Relaxed crystal structures

SrPd2Cd2 (I4/mmm), relaxed in r2SCAN:
{"group": "I4/mmm", "cell": {"a": 4.361, "c": 11.982}, "sites": [["Sr", "2a", 0, 0, 0], ["Cd", "4d", 0, 0.5, 0.25], ["Pd", "4e", 0, 0, 0.3903]]}

KPd2Si2 (I4/mmm), relaxed in PBE:
{"group": "I4/mmm", "cell": {"a": 4.364, "c": 10.098}, "sites": [["K", "2a", 0, 0, 0], ["Pd", "4d", 0, 0.5, 0.25], ["Si", "4e", 0, 0, 0.3666]]}

BaPd2Si2 (I4/mmm), relaxed in r2SCAN:
{"group": "I4/mmm", "cell": {"a": 4.323, "c": 11.599}, "sites": [["Ba", "2a", 0, 0, 0], ["Pd", "4d", 0, 0.5, 0.25], ["Si", "4e", 0, 0, 0.3446]]}

KPd2Si2 (I4/mmm), relaxed in r2SCAN:
{"group": "I4/mmm", "cell": {"a": 4.334, "c": 9.987}, "sites": [["K", "2a", 0, 0, 0], ["Pd", "4d", 0, 0.5, 0.25], ["Si", "4e", 0, 0, 0.3671]]}

BaPd2Ge2 (I4/mmm), relaxed in PBE:
{"group": "I4/mmm", "cell": {"a": 4.502, "c": 11.096}, "sites": [["Ba", "2a", 0, 0, 0], ["Pd", "4d", 0, 0.5, 0.25], ["Ge", "4e", 0, 0, 0.356]]}

MgPd2Al2 (P-3m1), relaxed in r2SCAN:
{"group": "P-3m1", "cell": {"a": 4.331, "c": 5.129}, "sites": [["Mg", "1a", 0, 0, 0], ["Pd", "2d", "1/3", "2/3", 0.164], ["Al", "2d", "1/3", "2/3", 0.6497]]}

LiPd2Ga2 (P-3m1), relaxed in PBE:
{"group": "P-3m1", "cell": {"a": 4.279, "c": 5.138}, "sites": [["Li", "1a", 0, 0, 0], ["Pd", "2d", "1/3", "2/3", 0.1653], ["Ga", "2d", "1/3", "2/3", 0.6585]]}

Li2Pd2Sn (R-3m), relaxed in PBE:
{"group": "R-3m", "cell": {"a": 4.433, "c": 14.094}, "sites": [["Sn", "3a", 0, 0, 0], ["Pd", "6c", 0, 0, 0.3989], ["Li", "6c", 0, 0, 0.2039]]}

Li2Pd2Sb (R-3m), relaxed in PBE:
{"group": "R-3m", "cell": {"a": 4.457, "c": 13.996}, "sites": [["Sb", "3a", 0, 0, 0], ["Pd", "6c", 0, 0, 0.3974], ["Li", "6c", 0, 0, 0.2033]]}

Li2Pd2Bi (R-3m), relaxed in r2SCAN:
{"group": "R-3m", "cell": {"a": 4.532, "c": 14.126}, "sites": [["Bi", "3a", 0, 0, 0], ["Pd", "6c", 0, 0, 0.402], ["Li", "6c", 0, 0, 0.2069]]}
